Relaxed structures from a DFT study of Sc(cyclo[C(CH2)CHCHCHCH])(MeCp) adsorbed on Al/Sc-terminated Al3Sc(111)

They can include metastable forms and reference structures, such as a clean host or a free molecule. Learned potentials proposed many of the starting structures, and made any amorphous part.

A slab (Al84C12H13Sc29), relaxed in rev-vdW-DF2 with the first 56 atoms held:
138
Lattice="15.3199 0 0 -7.66 13.2674 0 0 0 27.5" pbc="T T F"
Sc 0 0 6
Al 7.66 0 6
Al 2.736 0.948 6
Al 10.396 0.948 6
Sc 5.471 1.895 6
Al 13.131 1.895 6
Al 0.547 2.843 6
Al 8.207 2.843 6
Al 3.283 3.791 6
Sc 10.943 3.791 6
Al -1.641 4.738 6
Al 6.019 4.738 6
Sc 1.094 5.686 6
Al 8.754 5.686 6
Al -3.83 6.634 6
Al 3.83 6.634 6
Al -1.094 7.581 6
Sc 6.566 7.581 6
Al 1.641 8.529 6
Al 9.301 8.529 6
Sc -3.283 9.477 6
Al 4.377 9.477 6
Al -0.547 10.424 6
Al 7.113 10.424 6
Al -5.471 11.372 6
Sc 2.189 11.372 6
Al -2.736 12.32 6
Al 4.924 12.32 6
Al 6.019 0.316 8.364
Al 13.678 0.316 8.364
Al 1.094 1.264 8.364
Sc 8.754 1.264 8.364
Al 3.83 2.211 8.364
Al 11.49 2.211 8.364
Sc -1.094 3.159 8.364
Al 6.566 3.159 8.364
Al 1.641 4.107 8.364
Al 9.301 4.107 8.364
Sc 4.377 5.054 8.364
Al 12.037 5.054 8.364
Al -0.547 6.002 8.364
Al 7.113 6.002 8.364
Al 2.189 6.95 8.364
Sc 9.848 6.95 8.364
Al -2.736 7.897 8.364
Al 4.924 7.897 8.364
Sc 0 8.845 8.364
Al 7.66 8.845 8.364
Al -4.924 9.793 8.364
Al 2.736 9.793 8.364
Al -2.189 10.74 8.364
Sc 5.471 10.74 8.364
Al 0.547 11.688 8.364
Al 8.207 11.688 8.364
Sc -4.377 12.636 8.364
Al 3.283 12.636 8.364
Sc 2.177 2.535 10.711
Sc 7.671 4.413 10.747
Sc -2.185 6.324 10.728
Sc 3.286 8.214 10.717
Sc 8.767 10.104 10.719
Al 3.849 11.039 10.746
Sc -1.108 12.006 10.714
Al 6.581 11.99 10.731
Al 4.358 0.626 10.788
Sc 12.023 0.625 10.759
Al -0.565 1.617 10.777
Al 7.132 1.574 10.827
Al 9.831 2.525 10.76
Al 4.922 3.479 10.772
Al 12.608 3.471 10.783
Al -0.029 4.404 10.781
Al 2.767 5.373 10.769
Al 10.393 5.406 10.78
Al 5.456 6.301 10.765
Al 0.539 7.31 10.778
Al 8.247 7.26 10.781
Al -4.39 8.192 10.778
Al -1.605 9.16 10.78
Al 6.014 9.199 10.781
Al 1.085 10.111 10.782
Al -3.841 11.088 10.774
Al -5.983 12.947 10.769
Al 1.622 12.995 10.807
Al 5.067 12.217 13.04
Sc 0.016 0.001 13.053
Sc 10.941 3.793 13.072
Al 5.983 4.791 13.136
Sc 1.086 5.71 13.061
Sc 6.572 7.586 13.062
Sc -3.277 9.483 13.065
Sc 2.221 11.432 13.093
Al 2.712 0.915 13.181
Sc 5.444 1.92 13.188
Al 13.139 1.927 13.24
Al 3.252 3.868 13.155
Al -0.526 10.42 13.222
Al -2.783 12.327 13.241
Al -0.119 13.256 13.244
Al 10.38 0.968 13.284
Al 8.222 2.825 13.325
Al 0.523 2.86 13.266
Al -1.639 4.731 13.266
Al 8.773 5.708 13.27
Al 3.833 6.634 13.262
Al 11.482 6.64 13.278
Al -1.075 7.621 13.26
Al 9.322 8.504 13.259
Al 1.636 8.56 13.261
Al 4.398 9.492 13.252
Al 7.137 10.41 13.272
Al -5.459 11.384 13.266
C 2.835 12.988 15.026
H 4.338 2.406 15.068
H 3.006 11.878 15.059
H 11.491 0.1 15.328
H 6.142 4.304 15.807
C 5.088 2.317 15.88
C 9.531 0.039 16.11
Sc 7.32 1.349 16.089
H 0.515 11.525 16.1
H -3.142 12.627 16.197
C 5.919 3.384 16.344
H 3.106 0.32 16.637
C 0.816 12.463 16.567
C 4.148 0.102 16.926
C 4.972 1.352 16.936
C 9.625 1.126 17.024
H 10.346 1.94 16.957
C 6.381 3.046 17.629
C 0.31 12.994 17.779
H -3.52 12.899 17.919
C 5.776 1.809 17.997
C 8.685 0.921 18.064
H 7.049 3.643 18.245
H -0.472 12.547 18.388
H 5.908 1.295 18.947
H 8.544 1.562 18.93

A slab (Al84C12H13Sc29), relaxed in rev-vdW-DF2 with the first 56 atoms held:
138
Lattice="15.3199 0 0 -7.66 13.2674 0 0 0 27.5" pbc="T T F"
Sc 0 0 6
Al 7.66 0 6
Al 2.736 0.948 6
Al 10.396 0.948 6
Sc 5.471 1.895 6
Al 13.131 1.895 6
Al 0.547 2.843 6
Al 8.207 2.843 6
Al 3.283 3.791 6
Sc 10.943 3.791 6
Al -1.641 4.738 6
Al 6.019 4.738 6
Sc 1.094 5.686 6
Al 8.754 5.686 6
Al -3.83 6.634 6
Al 3.83 6.634 6
Al -1.094 7.581 6
Sc 6.566 7.581 6
Al 1.641 8.529 6
Al 9.301 8.529 6
Sc -3.283 9.477 6
Al 4.377 9.477 6
Al -0.547 10.424 6
Al 7.113 10.424 6
Al -5.471 11.372 6
Sc 2.189 11.372 6
Al -2.736 12.32 6
Al 4.924 12.32 6
Al 6.019 0.316 8.364
Al 13.678 0.316 8.364
Al 1.094 1.264 8.364
Sc 8.754 1.264 8.364
Al 3.83 2.211 8.364
Al 11.49 2.211 8.364
Sc -1.094 3.159 8.364
Al 6.566 3.159 8.364
Al 1.641 4.107 8.364
Al 9.301 4.107 8.364
Sc 4.377 5.054 8.364
Al 12.037 5.054 8.364
Al -0.547 6.002 8.364
Al 7.113 6.002 8.364
Al 2.189 6.95 8.364
Sc 9.848 6.95 8.364
Al -2.736 7.897 8.364
Al 4.924 7.897 8.364
Sc 0 8.845 8.364
Al 7.66 8.845 8.364
Al -4.924 9.793 8.364
Al 2.736 9.793 8.364
Al -2.189 10.74 8.364
Sc 5.471 10.74 8.364
Al 0.547 11.688 8.364
Al 8.207 11.688 8.364
Sc -4.377 12.636 8.364
Al 3.283 12.636 8.364
Sc 12.046 0.627 10.745
Sc 2.192 2.533 10.728
Sc 7.664 4.421 10.716
Sc -2.176 6.315 10.72
Al -4.363 8.196 10.734
Sc 3.274 8.213 10.71
Sc -1.104 12.011 10.711
Al 6.552 12.01 10.741
Al 4.35 0.614 10.78
Al -0.553 1.616 10.774
Al 7.145 1.581 10.771
Al 9.832 2.505 10.774
Al 4.917 3.518 10.78
Al 12.62 3.471 10.78
Al -0.014 4.402 10.777
Al 2.775 5.367 10.78
Al 10.39 5.409 10.783
Al 5.464 6.32 10.793
Al 8.222 7.248 10.752
Al 0.538 7.294 10.769
Al -1.602 9.154 10.77
Al 5.998 9.205 10.821
Al 1.085 10.111 10.785
Sc 8.744 10.102 10.753
Al -3.845 11.093 10.776
Al 3.853 11.054 10.842
Al -5.989 12.948 10.775
Al 1.64 12.962 10.78
Sc 15.315 0.003 13.049
Al 9.435 8.427 13.048
Sc 5.465 1.918 13.064
Sc 10.949 3.792 13.064
Sc 1.101 5.687 13.061
Sc 6.592 7.643 13.113
Sc -3.27 9.475 13.054
Al 7.632 0.076 13.152
Al 10.371 0.981 13.196
Al 1.597 8.518 13.183
Al -0.576 10.386 13.167
Al 7.103 10.451 13.245
Al -5.465 11.405 13.231
Sc 2.164 11.393 13.201
Al 2.736 0.938 13.267
Al 13.15 1.912 13.263
Al 0.538 2.845 13.276
Al 8.214 2.842 13.259
Al 3.304 3.83 13.258
Al -1.623 4.71 13.261
Al 6.016 4.767 13.262
Al 8.773 5.702 13.257
Al -3.807 6.617 13.272
Al 3.852 6.632 13.255
Al -1.079 7.593 13.271
Al 4.262 9.442 13.273
Al -2.76 12.335 13.265
Al 4.917 12.305 13.338
C 7.221 9.279 15.027
H 7.138 8.168 15.149
H 1.085 12.023 15.08
H 8.287 9.468 15.275
H 1.099 9.437 15.885
C 1.699 11.599 15.898
H 10.984 0.884 16.111
C 6.399 9.877 16.115
Sc 4.021 10.797 16.105
H 6.982 12.037 16.076
C 1.584 10.266 16.395
H 9.311 1.167 16.595
C 6.434 11.23 16.558
C 10.224 0.615 16.866
C 2.305 12.408 16.915
H 5.411 8.08 17.005
C 5.617 9.149 17.059
C 2.187 10.226 17.665
H 10.573 0.982 17.842
C 5.718 11.322 17.781
C 2.608 11.55 17.991
C 5.23 10.028 18.098
H 2.274 9.348 18.301
H 5.591 12.223 18.377
H 3.08 11.859 18.922
H 4.653 9.758 18.977

A slab (Al84C12H13Sc29), relaxed in rev-vdW-DF2 with the first 56 atoms held:
138
Lattice="15.3199 0 0 -7.66 13.2674 0 0 0 27.5" pbc="T T F"
Sc 0 0 6
Al 7.66 0 6
Al 2.736 0.948 6
Al 10.396 0.948 6
Sc 5.471 1.895 6
Al 13.131 1.895 6
Al 0.547 2.843 6
Al 8.207 2.843 6
Al 3.283 3.791 6
Sc 10.943 3.791 6
Al -1.641 4.738 6
Al 6.019 4.738 6
Sc 1.094 5.686 6
Al 8.754 5.686 6
Al -3.83 6.634 6
Al 3.83 6.634 6
Al -1.094 7.581 6
Sc 6.566 7.581 6
Al 1.641 8.529 6
Al 9.301 8.529 6
Sc -3.283 9.477 6
Al 4.377 9.477 6
Al -0.547 10.424 6
Al 7.113 10.424 6
Al -5.471 11.372 6
Sc 2.189 11.372 6
Al -2.736 12.32 6
Al 4.924 12.32 6
Al 6.019 0.316 8.364
Al 13.678 0.316 8.364
Al 1.094 1.264 8.364
Sc 8.754 1.264 8.364
Al 3.83 2.211 8.364
Al 11.49 2.211 8.364
Sc -1.094 3.159 8.364
Al 6.566 3.159 8.364
Al 1.641 4.107 8.364
Al 9.301 4.107 8.364
Sc 4.377 5.054 8.364
Al 12.037 5.054 8.364
Al -0.547 6.002 8.364
Al 7.113 6.002 8.364
Al 2.189 6.95 8.364
Sc 9.848 6.95 8.364
Al -2.736 7.897 8.364
Al 4.924 7.897 8.364
Sc 0 8.845 8.364
Al 7.66 8.845 8.364
Al -4.924 9.793 8.364
Al 2.736 9.793 8.364
Al -2.189 10.74 8.364
Sc 5.471 10.74 8.364
Al 0.547 11.688 8.364
Al 8.207 11.688 8.364
Sc -4.377 12.636 8.364
Al 3.283 12.636 8.364
Sc 12.038 0.64 10.726
Sc 2.192 2.523 10.726
Sc 7.673 4.432 10.748
Al 0.561 7.276 10.726
Sc 3.287 8.216 10.704
Al -1.617 9.177 10.748
Sc 8.741 10.121 10.711
Sc -1.091 12.011 10.721
Al 4.357 0.602 10.781
Al -0.555 1.61 10.778
Al 7.149 1.577 10.781
Al 9.829 2.503 10.782
Al 4.92 3.499 10.772
Al 12.61 3.478 10.78
Al -0.025 4.392 10.777
Al 2.773 5.356 10.758
Al 10.38 5.382 10.753
Sc -2.2 6.335 10.763
Al 5.474 6.315 10.773
Al 8.229 7.267 10.82
Al -4.411 8.187 10.807
Al 6.007 9.184 10.785
Al 1.067 10.079 10.787
Al -3.838 11.064 10.777
Al 3.859 11.059 10.774
Al 6.536 11.982 10.785
Al -5.986 12.95 10.78
Al 1.636 12.981 10.775
Sc 1.107 5.676 13.048
Al -0.917 7.636 13.047
Sc 0.003 0.002 13.068
Sc 5.471 1.881 13.066
Sc 10.938 3.801 13.067
Al 3.791 6.573 13.129
Sc -3.272 9.419 13.092
Sc 2.189 11.387 13.065
Al -1.647 4.717 13.235
Al 5.98 4.705 13.172
Sc 6.537 7.581 13.168
Al 9.199 8.592 13.21
Al 4.371 9.542 13.182
Al -5.451 11.385 13.207
Al 7.676 0.021 13.257
Al 2.745 0.918 13.26
Al 10.379 0.964 13.27
Al 13.145 1.917 13.266
Al 0.527 2.846 13.269
Al 8.213 2.826 13.279
Al 3.296 3.794 13.267
Al 8.771 5.713 13.348
Al 11.459 6.63 13.284
Al 1.676 8.544 13.274
Al -0.535 10.418 13.252
Al 7.078 10.448 13.277
Al -2.75 12.303 13.262
Al 4.928 12.32 13.268
H 5.311 7.423 14.959
C -3.309 7.751 15.028
H -2.679 8.681 15.047
H -2.573 6.992 15.356
C 6.026 7.402 15.808
H -4.816 10.086 15.996
H 6.412 5.208 16.074
Sc 8.423 7.633 16.079
C -4.332 7.902 16.094
C 6.437 6.216 16.484
C -4.941 9.126 16.497
H 5.897 9.526 16.517
C 6.172 8.491 16.723
H 10.917 5.869 17.022
C 10.605 6.913 17.044
C 9.684 8.907 17.712
C 6.891 6.587 17.765
C 6.693 7.996 17.934
C 9.83 7.537 18.055
H 9.161 9.667 18.285
H 7.279 5.909 18.523
H 9.437 7.05 18.943
H 6.896 9.841 19.033
C 6.842 8.758 19.212
H 7.729 8.455 19.786
H 5.965 8.575 19.854

A slab (Al84C12H13Sc29), relaxed in rev-vdW-DF2 with the first 56 atoms held:
138
Lattice="15.3199 0 0 -7.66 13.2674 0 0 0 27.5" pbc="T T F"
Sc 0 0 6
Al 7.66 0 6
Al 2.736 0.948 6
Al 10.396 0.948 6
Sc 5.471 1.895 6
Al 13.131 1.895 6
Al 0.547 2.843 6
Al 8.207 2.843 6
Al 3.283 3.791 6
Sc 10.943 3.791 6
Al -1.641 4.738 6
Al 6.019 4.738 6
Sc 1.094 5.686 6
Al 8.754 5.686 6
Al -3.83 6.634 6
Al 3.83 6.634 6
Al -1.094 7.581 6
Sc 6.566 7.581 6
Al 1.641 8.529 6
Al 9.301 8.529 6
Sc -3.283 9.477 6
Al 4.377 9.477 6
Al -0.547 10.424 6
Al 7.113 10.424 6
Al -5.471 11.372 6
Sc 2.189 11.372 6
Al -2.736 12.32 6
Al 4.924 12.32 6
Al 6.019 0.316 8.364
Al 13.678 0.316 8.364
Al 1.094 1.264 8.364
Sc 8.754 1.264 8.364
Al 3.83 2.211 8.364
Al 11.49 2.211 8.364
Sc -1.094 3.159 8.364
Al 6.566 3.159 8.364
Al 1.641 4.107 8.364
Al 9.301 4.107 8.364
Sc 4.377 5.054 8.364
Al 12.037 5.054 8.364
Al -0.547 6.002 8.364
Al 7.113 6.002 8.364
Al 2.189 6.95 8.364
Sc 9.848 6.95 8.364
Al -2.736 7.897 8.364
Al 4.924 7.897 8.364
Sc 0 8.845 8.364
Al 7.66 8.845 8.364
Al -4.924 9.793 8.364
Al 2.736 9.793 8.364
Al -2.189 10.74 8.364
Sc 5.471 10.74 8.364
Al 0.547 11.688 8.364
Al 8.207 11.688 8.364
Sc -4.377 12.636 8.364
Al 3.283 12.636 8.364
Sc 12.041 0.631 10.717
Sc 2.2 2.523 10.718
Al 0.012 4.404 10.736
Sc 7.65 4.425 10.715
Al -4.39 8.222 10.738
Sc 3.275 8.22 10.713
Sc 8.761 10.106 10.743
Sc -1.091 12.01 10.729
Al 4.363 0.612 10.777
Al -0.553 1.617 10.784
Al 7.151 1.577 10.782
Al 9.841 2.531 10.795
Al 4.914 3.505 10.773
Al 12.598 3.457 10.754
Al 2.772 5.362 10.767
Al 10.376 5.414 10.821
Sc -2.198 6.311 10.752
Al 5.46 6.317 10.778
Al 0.532 7.302 10.776
Al 8.232 7.263 10.83
Al -1.611 9.158 10.774
Al 6.016 9.176 10.779
Al 1.068 10.09 10.781
Al -3.836 11.094 10.772
Al 3.861 11.059 10.77
Al 6.548 11.981 10.779
Al -5.984 12.948 10.781
Al 1.634 12.995 10.78
Sc -3.286 9.482 13.045
Sc 0.005 0.002 13.068
Sc 5.477 1.896 13.063
Sc 10.968 3.855 13.118
Al -1.512 4.638 13.053
Sc 1.106 5.684 13.054
Sc 2.183 11.394 13.064
Al 5.969 4.731 13.2
Al 3.8 6.587 13.158
Al -3.838 6.662 13.231
Al -1.088 7.615 13.231
Sc 6.544 7.598 13.173
Al 4.356 9.554 13.158
Al 7.095 10.457 13.22
Al 7.682 0.04 13.26
Al 2.753 0.92 13.26
Al 10.393 0.977 13.263
Al 13.15 1.914 13.258
Al 0.569 2.828 13.271
Al 8.229 2.844 13.26
Al 3.294 3.799 13.27
Al 8.641 5.66 13.283
Al 1.619 8.544 13.266
Al 9.297 8.522 13.304
Al -0.546 10.415 13.267
Al -5.455 11.388 13.265
Al -2.746 12.321 13.276
Al 4.931 12.319 13.263
C 11.579 5.519 15.031
H 5.375 7.932 14.976
H 11.416 4.42 15.178
H -2.666 5.648 15.278
C 6.069 7.733 15.82
H -3.876 8.335 15.928
C 10.796 6.199 16.102
Sc 8.437 7.174 16.081
H 5.704 5.559 16.218
H 6.686 9.813 16.385
C 10.875 7.575 16.461
C 6.078 6.52 16.567
C 6.604 8.76 16.655
H 9.774 4.49 17.118
C 10.012 5.554 17.102
C 10.183 7.764 17.686
C 6.667 6.79 17.816
C 6.978 8.188 17.889
C 9.668 6.507 18.091
H 10.096 8.704 18.226
H 6.82 6.067 18.613
H 7.925 9.881 18.834
H 9.112 6.306 19.001
C 7.444 8.93 19.102
H 8.147 8.344 19.71
H 6.582 9.169 19.747
